Relaxed point defects in CsTmW2O8 (C2/c)

Each is one defect in a periodic cell, named by the atoms that it adds and removes. Nearby atoms may have rearranged, and its site needn't be the most stable one. Unless it was free, the lattice is the bulk crystal's, which may come from another functional.

One interstitial Cs atom (Cs9O64Tm8W16, charge +2, atomic moments summing to 0.9 μB), loosely relaxed in r2SCAN:
97
Lattice="-10.742 0 -0.0714 -0.8704 0 -11.5169 4.9358 -10.4673 -5.7228" pbc="T T T"
O 1.831 -9.829 -16.81
W -5.505 -10.255 -16.039
O -0.759 -9.507 -16.049
Tm -2.296 -8.065 -15.87
O -4.11 -9.256 -15.589
O -0.227 -6.875 -15.169
O -6.739 -9.771 -14.814
O -3.503 -6.463 -14.823
O 1.272 -9.293 -14.069
O -6.209 -6.003 -14.144
O -1.88 -8.699 -13.61
W -2.9 -5.332 -13.475
O 1.938 -6.09 -13.269
O -2.965 -3.442 -13.284
W 2.56 -10.383 -13.041
Tm 0.192 -7.546 -13.011
Cs -4.964 -8.443 -12.917
W -7.284 -5.258 -12.914
Cs 0.338 -3.204 -12.95
W -1.741 -10.361 -12.795
O -1.351 -5.935 -12.807
O 2.987 -8.946 -12.085
O -3.902 -5.873 -12.124
O -9.22 -0.594 -11.877
O -0.423 -9.287 -11.67
O -5.821 -4.201 -11.699
O -6.762 -6.5 -11.476
O -8.532 -4.575 -11.202
O -1.089 -1.097 -11.166
O -3.178 -9.76 -11.068
O 0.621 -6.725 -10.908
O -4.737 -1.509 -10.899
Cs -2.86 -3.453 -10.82
O -5.804 -9.773 -10.331
Cs -2.189 -7.276 -10.174
W -5.619 -5.439 -10.198
O -0.27 -4.049 -10.194
Cs -7.428 -2.047 -10.142
Tm 3.335 -8.217 -9.968
W 1.047 -5.257 -9.947
W -4.277 -0.064 -9.948
O 1.622 -9.636 -9.747
O -4.08 -5.119 -9.465
O -5.574 -7.153 -9.422
O -9.963 -1.329 -9.344
O -6.61 -4.521 -9.053
Tm -1.106 -2.195 -9.108
O -0.997 -9.726 -9.004
O -2.972 -1.141 -8.866
O 2.332 -6.38 -8.847
O -3.716 -9.305 -8.41
O -9.16 -4.052 -8.448
O -0.354 -5.947 -8.341
O -5.616 -0.645 -8.284
O -1.871 -3.742 -7.871
O 3.796 -8.903 -7.797
O -2.918 -6.34 -7.473
O -8.204 -0.727 -7.472
W -7.847 -5.181 -7.403
W -2.301 -10.362 -7.306
Tm -4.787 -7.614 -7.346
Cs -4.655 -3.164 -7.313
Cs 0.876 -8.455 -7.187
W -1.487 -5.337 -7.102
O -0.912 -1.111 -7.149
O -6.339 -6.054 -7.009
Tm -9.556 -2.377 -7.015
O -7.662 -3.551 -6.512
O -1.976 -8.818 -6.446
O -3.477 -0.679 -6.158
O 1.825 -5.964 -6.138
O -5.359 -9.265 -5.994
O -0.05 -4.11 -6.046
O -0.829 -6.399 -5.62
O -6.192 -1.104 -5.596
O -2.888 -4.618 -5.473
O -4.384 -6.876 -5.241
O -9.252 -1.719 -4.974
O -5.557 -4.356 -4.778
W 0.539 -5.256 -4.564
W -4.832 -0.011 -4.462
Cs -7.157 -7.325 -4.391
W -4.116 -5.33 -4.402
Cs -1.653 -2.054 -4.386
Tm -7.11 -2.805 -4.334
O -8.733 -4.367 -4.116
W -9.178 -0.049 -4.144
O -4.669 -1.644 -3.647
O -0.683 -4.578 -3.465
O -7.824 -1.126 -3.049
O -3.66 -4.209 -2.82
O 0.181 -0.758 -2.398
O -6.498 -3.597 -2.182
Tm -4.287 -2.39 -1.599
O -2.449 -0.901 -1.63
O -5.777 -0.857 -1.212
W -0.936 -0.043 -1.202

One interstitial Tm atom (Cs8O64Tm9W16, charge +3), loosely relaxed in r2SCAN:
97
Lattice="-10.742 0 -0.0714 -0.8704 0 -11.5169 4.9358 -10.4673 -5.7228" pbc="T T T"
O 1.852 -9.837 -16.685
O -0.785 -9.687 -15.946
Tm -2.429 -8.097 -15.831
O -4.153 -9.518 -15.56
O -0.32 -6.947 -15.239
O -6.764 -9.817 -14.716
O -3.478 -6.376 -14.73
O -6.168 -5.935 -14.148
O 1.313 -9.32 -14.044
O -1.911 -8.757 -13.62
O 1.948 -6.15 -13.286
W -2.965 -5.173 -13.231
Tm 0.178 -7.541 -13.1
Cs 0.268 -3.2 -13.077
W 2.721 -10.434 -13.003
Cs -4.94 -8.423 -12.984
W -7.308 -5.208 -12.99
O -1.47 -6.061 -12.784
W -1.745 -10.325 -12.697
O -2.797 -3.551 -12.326
O 3.025 -8.929 -12.078
O -4.097 -5.89 -12.056
O -9.189 -0.723 -11.889
O -5.969 -4.069 -11.835
O -0.397 -9.162 -11.563
O -6.781 -6.359 -11.429
O -8.626 -4.366 -11.309
O -1.168 -1.175 -11.23
O -3.052 -9.771 -11.07
O 0.554 -6.573 -11.051
O -4.362 -1.706 -10.681
O -0.517 -4.126 -10.421
O -5.657 -9.686 -10.332
W -5.48 -5.25 -10.348
Cs -2.544 -7.148 -10.237
W -10.544 -0.046 -10.194
Tm -7.173 -8.131 -10.089
W 0.974 -5.006 -10.069
Tm -2.339 -2.84 -10.133
Cs -7.358 -1.963 -10.028
O -3.951 -4.421 -9.907
O 1.667 -9.418 -9.785
W -4.201 -0.081 -9.777
Tm 0.223 -7.887 -9.49
O -5.279 -6.908 -9.493
O -10.21 -1.565 -9.286
O -6.601 -4.574 -9.138
O -0.811 -9.764 -9.042
O 2.131 -6.48 -8.982
O -2.879 -1.19 -8.715
O -9.237 -4.093 -8.567
O -3.624 -9.336 -8.39
O -0.465 -6.091 -8.4
O -1.805 -3.746 -8.077
O -5.544 -0.641 -8.097
O -6.805 -8.822 -7.881
O -3.04 -6.205 -7.54
W -7.891 -5.253 -7.494
O -8.141 -0.796 -7.41
Cs -4.682 -3.217 -7.292
Tm -4.749 -7.654 -7.246
W -1.568 -5.264 -7.152
Tm -9.781 -2.357 -7.193
O -6.398 -6.132 -7.084
W 4.117 -10.464 -6.945
O -0.792 -0.981 -6.871
Cs 0.987 -8.618 -6.79
O -7.72 -3.643 -6.627
O -1.928 -8.918 -6.427
O 1.761 -5.997 -6.242
O -0.129 -4.129 -6.09
O -3.411 -0.673 -6.039
O -5.331 -9.35 -5.923
O -0.923 -6.415 -5.665
O -2.823 -4.554 -5.514
O -6.062 -1.144 -5.471
O -4.278 -6.799 -5.194
O -9.234 -1.703 -5.029
O -5.442 -4.274 -4.698
W 0.399 -5.296 -4.577
W -4.647 -0.237 -4.524
Cs -7.095 -7.293 -4.403
Tm -7.23 -2.928 -4.405
W -3.975 -5.25 -4.317
Cs -1.544 -2.068 -4.294
O 1.932 -4.465 -4.15
W -9.081 -0.065 -4.154
O -4.336 -1.601 -3.464
O -0.677 -4.561 -3.374
O -7.74 -1.153 -3.092
O -3.389 -4.069 -2.798
O -10.482 -0.713 -2.509
O -6.726 -3.662 -2.353
O -2.365 -0.817 -1.619
W -7.182 -0.02 -1.547
Tm -3.95 -2.399 -1.359
O -5.687 -0.95 -1.174

One interstitial Tm atom (Cs8O64Tm9W16, charge +2, atomic moments summing to 1 μB), loosely relaxed in r2SCAN:
97
Lattice="-10.742 0 -0.0714 -0.8704 0 -11.5169 4.9358 -10.4673 -5.7228" pbc="T T T"
O 1.853 -9.852 -16.693
O -0.779 -9.676 -15.96
Tm -2.406 -8.107 -15.811
O -4.129 -9.514 -15.562
O -0.307 -6.932 -15.225
O -6.737 -9.823 -14.737
O -3.476 -6.378 -14.729
O 1.298 -9.327 -14.057
O -6.173 -5.938 -14.146
O -1.873 -8.769 -13.595
O 1.941 -6.159 -13.28
W -2.961 -5.172 -13.229
Tm 0.167 -7.577 -13.078
Cs 0.281 -3.181 -13.064
W 2.73 -10.429 -13.001
Cs -4.93 -8.429 -12.989
W -7.317 -5.214 -12.987
O -1.468 -6.064 -12.783
W -1.739 -10.382 -12.69
O -2.79 -3.552 -12.326
O 3.02 -8.88 -12.129
O -4.096 -5.89 -12.056
O -9.173 -0.672 -11.928
O -5.973 -4.069 -11.836
O -0.395 -9.193 -11.533
O -6.777 -6.358 -11.427
O -8.635 -4.392 -11.3
O -1.162 -1.179 -11.242
O -3.08 -9.768 -11.084
O 0.539 -6.591 -11.034
O -4.362 -1.718 -10.685
O -0.523 -4.136 -10.413
O -5.677 -9.685 -10.338
W -5.481 -5.251 -10.345
Cs -2.538 -7.16 -10.237
W -10.517 -0.045 -10.217
Tm -7.201 -8.149 -10.106
W 0.962 -5.03 -10.057
Tm -2.337 -2.836 -10.134
Cs -7.374 -1.969 -10.058
O -3.948 -4.422 -9.909
W -4.207 -0.091 -9.777
O 1.701 -9.381 -9.744
Tm 0.209 -7.938 -9.468
O -5.281 -6.902 -9.489
O -10.198 -1.571 -9.311
O -6.594 -4.562 -9.134
O -0.845 -9.737 -8.957
O 2.139 -6.466 -8.97
O -2.866 -1.186 -8.735
O -9.242 -4.091 -8.563
O -3.645 -9.317 -8.401
O -0.458 -6.088 -8.396
O -1.807 -3.751 -8.07
O -5.551 -0.665 -8.146
O -6.805 -8.816 -7.873
O -3.032 -6.215 -7.532
W -7.889 -5.244 -7.492
O -8.156 -0.804 -7.434
W -2.192 -10.446 -7.31
Tm -4.756 -7.659 -7.254
Cs -4.671 -3.207 -7.282
Tm -9.787 -2.352 -7.197
O -6.397 -6.127 -7.082
W -1.561 -5.269 -7.147
W 4.106 -10.463 -6.943
O -0.778 -0.987 -6.879
Cs 1.009 -8.597 -6.775
O -7.714 -3.634 -6.629
O -1.912 -8.893 -6.423
O 1.766 -5.981 -6.231
O -0.132 -4.125 -6.083
O -3.385 -0.663 -6.048
O -5.338 -9.344 -5.924
O -0.913 -6.411 -5.653
O -2.823 -4.56 -5.509
O -6.109 -1.166 -5.53
O -4.294 -6.797 -5.194
O -9.247 -1.7 -5.031
O -5.442 -4.273 -4.693
W 0.407 -5.285 -4.567
W -4.62 -0.255 -4.524
Cs -7.1 -7.305 -4.394
Tm -7.214 -2.892 -4.41
W -3.979 -5.254 -4.314
Cs -1.569 -2.053 -4.293
W -9.091 -0.058 -4.154
O 1.935 -4.444 -4.148
O -0.674 -4.55 -3.365
O -4.417 -1.636 -3.447
O -7.749 -1.142 -3.099
O -3.387 -4.074 -2.795
O -10.494 -0.709 -2.512
O -6.74 -3.669 -2.349
O -2.37 -0.823 -1.627
Tm -3.962 -2.395 -1.37
O -5.681 -0.954 -1.146

One interstitial W atom (Cs8O64Tm8W17, charge +6), loosely relaxed in r2SCAN:
97
Lattice="-10.742 0 -0.0714 -0.8704 0 -11.5169 4.9358 -10.4673 -5.7228" pbc="T T T"
O 1.852 -9.864 -16.664
O -0.804 -9.699 -15.919
Tm -2.431 -8.088 -15.835
O -4.163 -9.534 -15.524
O -0.356 -6.964 -15.315
O -3.492 -6.323 -14.752
O -6.769 -9.824 -14.684
O -6.174 -5.901 -14.178
O 1.31 -9.335 -14.036
O -1.939 -8.737 -13.593
O 1.947 -6.173 -13.318
Tm 0.148 -7.554 -13.241
W -2.945 -5.126 -13.226
W 2.824 -10.384 -13.122
Cs -4.916 -8.374 -12.985
W -7.357 -5.213 -12.951
Cs 0.249 -3.218 -13.025
O -1.469 -6.042 -12.807
W -1.848 -10.314 -12.705
O -2.771 -3.522 -12.315
O 3.069 -8.963 -12.074
O -4.116 -5.819 -12.078
O -6.014 -4.051 -11.823
O -9.223 -0.764 -11.813
O -0.287 -9.05 -11.519
O -6.729 -6.388 -11.483
O -8.675 -4.535 -11.292
O 0.546 -6.746 -11.18
O -1.162 -1.178 -11.204
O -3.014 -9.783 -11.06
O -4.375 -1.723 -10.671
O -5.623 -9.734 -10.35
W -5.478 -5.242 -10.367
O -0.563 -4.307 -10.427
Cs -2.579 -7.138 -10.266
W -10.518 -0.078 -10.202
Tm -7.053 -8.126 -10.096
Tm -2.327 -2.863 -10.119
W 0.931 -5.117 -10.006
Cs -7.367 -2.006 -10.026
O -3.993 -4.383 -9.888
O 1.73 -9.248 -9.782
W 0.383 -7.934 -9.759
W -4.219 -0.097 -9.781
O -5.256 -6.885 -9.489
O -10.242 -1.592 -9.263
O -0.668 -9.391 -9.151
O 2.089 -6.712 -9.171
O -6.688 -4.647 -9.161
O -0.285 -6.578 -8.736
O -2.914 -1.221 -8.675
O 1.452 -4.192 -8.488
O -3.614 -9.339 -8.372
O -1.741 -3.839 -8.088
O -5.583 -0.612 -8.042
O -6.753 -8.818 -7.87
O -2.995 -6.244 -7.515
W -7.827 -5.199 -7.47
O -8.201 -0.787 -7.453
Cs -4.753 -3.187 -7.314
W -2.316 -10.465 -7.19
Tm -4.736 -7.667 -7.245
Tm -9.838 -2.379 -7.177
O -6.369 -6.115 -7.06
W 4.133 -10.459 -6.931
O -0.816 -1.031 -6.87
Cs 0.966 -8.607 -6.796
W -1.833 -5.106 -6.815
O -7.673 -3.631 -6.606
O -2.031 -8.893 -6.361
O 1.763 -5.968 -6.301
O -0.122 -4.094 -6.052
O -3.405 -0.641 -5.989
O -5.316 -9.344 -5.881
O -0.905 -6.4 -5.745
O -2.887 -4.442 -5.486
O -6.08 -1.096 -5.449
O -4.313 -6.692 -5.2
O -9.197 -1.715 -5.005
W -4.616 -0.254 -4.685
W 0.43 -5.277 -4.596
O -5.46 -4.175 -4.645
Cs -7.125 -7.319 -4.434
Tm -7.273 -2.905 -4.335
Cs -1.507 -2.034 -4.233
W -4.131 -5.259 -4.139
O 1.969 -4.499 -4.133
W -9.053 -0.076 -4.132
O -0.658 -4.564 -3.397
O -4.312 -1.415 -3.419
O -7.672 -1.108 -3.064
O -3.386 -3.996 -2.801
O -10.44 -0.706 -2.477
O -6.76 -3.671 -2.309
O -2.342 -0.806 -1.615
Tm -3.956 -2.337 -1.323
O -5.71 -0.854 -1.176

One interstitial W atom (Cs8O64Tm8W17, charge +5, atomic moments summing to 0.9 μB), loosely relaxed in r2SCAN:
97
Lattice="-10.742 0 -0.0714 -0.8704 0 -11.5169 4.9358 -10.4673 -5.7228" pbc="T T T"
O 1.837 -9.849 -16.695
O -0.81 -9.684 -15.929
Tm -2.44 -8.094 -15.827
O -4.169 -9.535 -15.514
O -0.358 -6.953 -15.323
O -6.782 -9.824 -14.681
O -3.487 -6.33 -14.743
O -6.178 -5.893 -14.155
O 1.3 -9.333 -14.052
O -1.921 -8.76 -13.564
O 1.949 -6.181 -13.346
Tm 0.14 -7.553 -13.245
W -2.947 -5.126 -13.216
W 2.733 -10.407 -13.039
Cs -4.922 -8.388 -12.979
Cs 0.261 -3.216 -13.01
W -7.394 -5.212 -12.905
O -1.467 -6.037 -12.821
W -1.842 -10.367 -12.71
O -2.773 -3.52 -12.311
O 3.047 -8.929 -12.093
O -4.1 -5.829 -12.06
O -6.002 -4.05 -11.807
O -9.219 -0.748 -11.838
O -0.207 -9.001 -11.52
O -6.695 -6.399 -11.489
O -8.671 -4.603 -11.276
O 0.531 -6.674 -11.249
O -1.172 -1.171 -11.211
O -3.015 -9.788 -11.073
O -4.386 -1.715 -10.682
O -5.625 -9.767 -10.369
W -5.461 -5.249 -10.361
O -0.562 -4.223 -10.424
Cs -2.533 -7.157 -10.229
W -10.556 -0.057 -10.169
Tm -7.035 -8.146 -10.098
Tm -2.335 -2.844 -10.114
Cs -7.395 -2.022 -10.051
W 0.861 -5.14 -9.978
W 0.521 -7.96 -9.883
O -3.979 -4.383 -9.878
W -4.222 -0.084 -9.801
O 1.82 -9.393 -9.73
O -5.245 -6.891 -9.48
O -10.258 -1.6 -9.272
O 2.14 -6.77 -9.221
O -6.667 -4.643 -9.155
O -0.664 -9.428 -9.135
O -0.213 -6.503 -8.849
O -2.914 -1.203 -8.701
O 1.468 -4.199 -8.482
O -3.626 -9.341 -8.383
O -1.756 -3.823 -8.068
O -5.591 -0.637 -8.081
O -6.734 -8.819 -7.87
O -3.004 -6.239 -7.505
W -7.814 -5.181 -7.472
O -8.203 -0.817 -7.469
Cs -4.74 -3.172 -7.294
W -2.31 -10.446 -7.197
Tm -4.737 -7.673 -7.239
Tm -9.871 -2.375 -7.197
O -6.366 -6.119 -7.062
W 4.13 -10.465 -6.937
O -0.837 -1.012 -6.86
Cs 0.935 -8.563 -6.831
W -1.849 -5.097 -6.798
O -7.647 -3.625 -6.599
O -2.049 -8.871 -6.358
O 1.768 -5.949 -6.305
O -0.128 -4.081 -6.048
O -3.432 -0.627 -6.003
O -5.32 -9.347 -5.882
O -0.906 -6.39 -5.744
O -2.895 -4.451 -5.466
O -6.063 -1.059 -5.468
O -4.322 -6.7 -5.183
O -9.189 -1.725 -5.014
W 0.435 -5.264 -4.597
O -5.464 -4.181 -4.638
W -4.626 -0.196 -4.565
Cs -7.13 -7.322 -4.433
Tm -7.249 -2.891 -4.33
Cs -1.54 -2.028 -4.234
W -4.159 -5.281 -4.099
O 1.975 -4.485 -4.136
W -9.047 -0.085 -4.142
O -0.652 -4.551 -3.397
O -4.401 -1.488 -3.402
O -7.667 -1.108 -3.068
O -3.383 -4.004 -2.793
O -10.446 -0.719 -2.484
O -6.763 -3.676 -2.289
O -2.348 -0.808 -1.626
Tm -3.97 -2.339 -1.322
O -5.708 -0.84 -1.161

O in place of one Cs atom (Cs7O65Tm8W16, charge +1), loosely relaxed in r2SCAN:
96
Lattice="-10.742 0 -0.0714 -0.8704 0 -11.5169 4.9358 -10.4673 -5.7228" pbc="T T T"
O 1.747 -9.766 -16.867
O -0.866 -9.599 -16.108
Tm -2.591 -8.17 -15.854
O -4.198 -9.629 -15.59
O -0.068 -6.798 -15.086
O -6.81 -9.752 -14.776
O -3.314 -6.357 -14.726
O 1.214 -9.317 -14.189
O -2.012 -8.811 -13.724
O -5.912 -6.072 -13.746
W -2.628 -5.129 -13.376
O 2.049 -6.146 -13.179
W 2.595 -10.401 -13.067
Tm 0.364 -7.681 -12.954
O -5.002 -6.914 -12.974
Cs 0.366 -3.153 -12.956
W -1.869 -10.404 -12.846
O -1.327 -6.158 -12.731
W -7.374 -5.136 -12.611
O 2.74 -8.808 -12.189
O -4.108 -6.054 -12.213
O -2.641 -3.714 -12.241
O -0.485 -9.32 -11.725
O -5.854 -4.081 -11.701
O -1.268 -1.167 -11.296
O -3.203 -9.754 -11.209
O -6.707 -6.353 -11.246
O -8.573 -4.514 -11.187
O 0.799 -6.801 -10.823
O -4.469 -1.66 -10.818
O -5.816 -9.629 -10.393
O -0.432 -4.306 -10.317
Cs -2.177 -7.29 -10.162
W -5.306 -5.294 -10.206
W -10.653 -0.031 -10.236
Tm 3.321 -8.17 -10.057
Tm -2.158 -2.838 -10.085
Cs -7.47 -2.028 -10.11
W -4.299 -0.04 -9.96
W 0.996 -5.286 -9.855
O -3.741 -4.473 -9.912
O 1.594 -9.601 -9.804
O -5.093 -6.898 -9.37
O -10.452 -1.643 -9.398
O -1.018 -9.766 -9.047
O -6.374 -4.533 -8.998
O -2.938 -1.133 -8.853
O 2.415 -6.388 -8.833
O -3.735 -9.356 -8.481
O -9.085 -4.093 -8.465
O -0.272 -5.942 -8.297
O -5.662 -0.679 -8.288
O -1.666 -3.66 -7.972
O 3.779 -8.865 -7.893
O -2.886 -6.173 -7.488
O -8.258 -0.907 -7.54
W -2.377 -10.462 -7.372
W -7.72 -5.226 -7.381
Tm -9.948 -2.32 -7.27
Cs 0.8 -8.447 -7.199
Tm -4.568 -7.68 -7.232
Cs -4.57 -3.141 -7.236
W -1.418 -5.226 -7.086
W 3.974 -10.464 -7.024
O -6.258 -6.184 -6.979
O -0.886 -0.901 -6.927
O -2.182 -8.863 -6.503
O -7.464 -3.668 -6.487
O -3.482 -0.679 -6.179
O 1.871 -5.94 -6.09
O -5.407 -9.356 -5.987
O -0.056 -4.092 -5.996
O -0.821 -6.386 -5.557
O -6.205 -1.135 -5.615
O -2.769 -4.526 -5.463
O -4.043 -6.898 -5.098
O -9.439 -1.642 -5.144
O -5.401 -4.481 -4.551
W 0.614 -5.288 -4.547
W -4.844 -0.04 -4.507
Tm -6.973 -2.838 -4.379
Cs -1.672 -2.027 -4.354
Cs -6.96 -7.291 -4.301
W -3.832 -5.295 -4.261
W -9.232 -0.034 -4.304
O -8.713 -4.299 -4.145
O -4.68 -1.663 -3.651
O -0.572 -4.517 -3.275
O -7.875 -1.168 -3.172
O -3.296 -4.086 -2.759
O 0.142 -0.729 -2.49
O -6.491 -3.715 -2.226
O -2.462 -0.924 -1.708
Tm -4.14 -2.383 -1.474
O -5.811 -0.921 -1.244
O -8.414 -0.728 -0.461

O in place of one Cs atom (Cs7O65Tm8W16, charge +3), loosely relaxed in r2SCAN:
96
Lattice="-10.742 0 -0.0714 -0.8704 0 -11.5169 4.9358 -10.4673 -5.7228" pbc="T T T"
O 1.773 -9.775 -16.85
O -0.836 -9.623 -16.091
Tm -2.525 -8.157 -15.845
O -4.177 -9.582 -15.566
O -0.126 -6.799 -15.108
O -6.791 -9.75 -14.753
O -3.344 -6.357 -14.754
O 1.233 -9.32 -14.165
O -5.913 -6.081 -13.78
O -1.925 -8.783 -13.695
W -2.613 -5.076 -13.466
O 2.049 -6.204 -13.182
W 2.636 -10.392 -13.041
Tm 0.282 -7.682 -12.978
O -5.029 -6.875 -13.01
Cs 0.359 -3.138 -12.952
W -1.833 -10.4 -12.83
O -1.398 -6.151 -12.739
W -7.47 -5.116 -12.565
O -4.143 -6.084 -12.253
O -2.694 -3.681 -12.302
O 2.823 -8.828 -12.151
O -9.265 -0.707 -11.95
O -0.457 -9.326 -11.699
O -5.839 -4.12 -11.724
O -6.706 -6.37 -11.274
O -1.255 -1.162 -11.271
O -3.179 -9.762 -11.197
O -8.596 -4.512 -11.189
O 0.735 -6.772 -10.861
O -4.409 -1.686 -10.793
O -5.786 -9.649 -10.363
O -0.456 -4.279 -10.327
Cs -2.214 -7.298 -10.167
W -5.347 -5.295 -10.196
W -10.618 -0.014 -10.209
Tm -2.226 -2.849 -10.111
Cs -7.454 -2.023 -10.108
Tm 3.369 -8.166 -10.028
O -3.764 -4.518 -9.927
W -4.263 -0.05 -9.94
O 1.625 -9.603 -9.778
W 0.911 -5.313 -9.825
O -5.165 -6.919 -9.382
O -10.389 -1.615 -9.374
O -0.995 -9.768 -9.023
O -6.403 -4.512 -8.998
O 2.397 -6.383 -8.851
O -2.9 -1.132 -8.841
O -3.713 -9.36 -8.456
O -9.107 -4.087 -8.484
O -0.291 -5.95 -8.319
O -5.635 -0.679 -8.276
O -1.722 -3.697 -8.012
O 3.847 -8.847 -7.856
O -2.91 -6.207 -7.502
O -8.236 -0.869 -7.542
W -7.743 -5.209 -7.402
W -2.343 -10.456 -7.344
Tm -4.634 -7.685 -7.252
Tm -9.896 -2.316 -7.258
Cs 0.826 -8.451 -7.184
Cs -4.584 -3.126 -7.238
W -1.467 -5.234 -7.099
O -6.285 -6.156 -6.99
O -0.858 -0.923 -6.915
O -2.112 -8.878 -6.471
O -7.52 -3.65 -6.502
O -3.459 -0.664 -6.165
O 1.846 -5.939 -6.104
O -5.382 -9.361 -5.966
O -0.077 -4.09 -6.016
O -0.838 -6.384 -5.579
O -6.198 -1.13 -5.602
O -2.776 -4.526 -5.5
O -4.093 -6.889 -5.137
O -9.388 -1.658 -5.122
W 0.626 -5.302 -4.606
O -5.419 -4.472 -4.58
W -4.816 -0.038 -4.483
Tm -6.992 -2.848 -4.374
Cs -1.662 -2.019 -4.355
Cs -6.979 -7.292 -4.313
W -3.856 -5.299 -4.312
W -9.194 -0.046 -4.282
O -8.727 -4.313 -4.152
O -4.66 -1.663 -3.639
O -0.586 -4.491 -3.303
O -7.845 -1.166 -3.153
O -3.354 -4.109 -2.776
O 0.166 -0.73 -2.472
O -6.547 -3.735 -2.214
O -2.443 -0.903 -1.697
Tm -4.103 -2.39 -1.468
W -0.932 -0.002 -1.28
O -5.789 -0.944 -1.228

O in place of one Cs atom (Cs7O65Tm8W16, charge -1), loosely relaxed in r2SCAN:
96
Lattice="-10.742 0 -0.0714 -0.8704 0 -11.5169 4.9358 -10.4673 -5.7228" pbc="T T T"
O 1.81 -9.769 -16.825
O -0.805 -9.637 -16.076
Tm -2.448 -8.101 -15.763
O -4.099 -9.554 -15.567
O -0.221 -6.891 -15.133
O -6.762 -9.859 -14.895
O -3.422 -6.374 -14.665
O 1.262 -9.292 -14.155
O -6.124 -5.933 -14.072
O -1.883 -8.787 -13.648
O 1.986 -6.134 -13.21
W 2.712 -10.379 -13.083
W -2.914 -5.25 -13.124
O -7.169 -8.635 -12.974
Cs 0.326 -3.206 -12.964
Tm 0.282 -7.598 -12.938
W -7.251 -5.221 -12.896
W -1.764 -10.405 -12.773
O -1.374 -6.079 -12.712
O -2.746 -3.605 -12.268
O -9.194 -0.727 -11.953
O 2.457 -8.667 -11.915
O -4 -6.006 -11.946
O -5.865 -4.088 -11.785
O -0.415 -9.305 -11.672
O -6.703 -6.347 -11.34
O -1.189 -1.18 -11.287
O -3.146 -9.734 -11.163
O -8.616 -4.512 -11.188
O 0.665 -6.768 -10.818
O -4.339 -1.677 -10.727
O -5.768 -9.645 -10.363
W -5.34 -5.282 -10.283
O -0.486 -4.256 -10.33
W -10.484 -0.06 -10.259
Cs -2.158 -7.29 -10.096
Tm -2.23 -2.862 -10.108
Cs -7.382 -2.041 -10.109
Tm -7.274 -8.059 -10.01
W 0.987 -5.228 -9.943
O -3.813 -4.425 -9.857
W -4.228 -0.018 -9.897
O 1.681 -9.517 -9.702
O -5.202 -6.91 -9.398
O -10.235 -1.619 -9.361
O -6.415 -4.522 -9.079
O -0.94 -9.782 -9.007
O 2.387 -6.367 -8.846
O -2.855 -1.11 -8.769
O -9.134 -4.083 -8.485
O -3.674 -9.326 -8.439
O -0.334 -5.923 -8.267
O -5.582 -0.68 -8.24
O -1.757 -3.653 -7.974
O 3.919 -8.799 -7.808
O -2.944 -6.181 -7.479
O -8.174 -0.862 -7.491
W -7.795 -5.196 -7.407
W -2.261 -10.452 -7.344
Cs 0.847 -8.417 -7.161
Tm -4.67 -7.624 -7.24
Cs -4.592 -3.152 -7.218
Tm -9.798 -2.354 -7.228
W -1.473 -5.21 -7.085
W 4.076 -10.453 -6.973
O -6.279 -6.073 -6.994
O -0.82 -0.927 -6.92
O -7.627 -3.569 -6.546
O -2.021 -8.898 -6.445
O 1.86 -5.946 -6.143
O -3.383 -0.629 -6.13
O -5.303 -9.362 -5.982
O -0.078 -4.092 -6.002
O -0.873 -6.382 -5.566
O -6.132 -1.131 -5.551
O -2.803 -4.538 -5.412
O -4.2 -6.822 -5.129
O -9.323 -1.651 -5.08
O -5.411 -4.3 -4.625
W 0.472 -5.273 -4.481
W -4.7 -0.012 -4.461
Tm -7.131 -2.855 -4.387
Cs -7.032 -7.307 -4.344
Cs -1.612 -2.042 -4.337
W -3.938 -5.27 -4.232
W -9.163 -0.007 -4.247
O -8.758 -4.381 -4.14
O -4.454 -1.581 -3.579
O -0.623 -4.529 -3.296
O -7.824 -1.133 -3.137
O -3.342 -4.098 -2.715
O -10.534 -0.715 -2.54
O -6.652 -3.645 -2.247
O -2.387 -0.847 -1.673
Tm -3.984 -2.382 -1.437
O -5.716 -0.938 -1.214
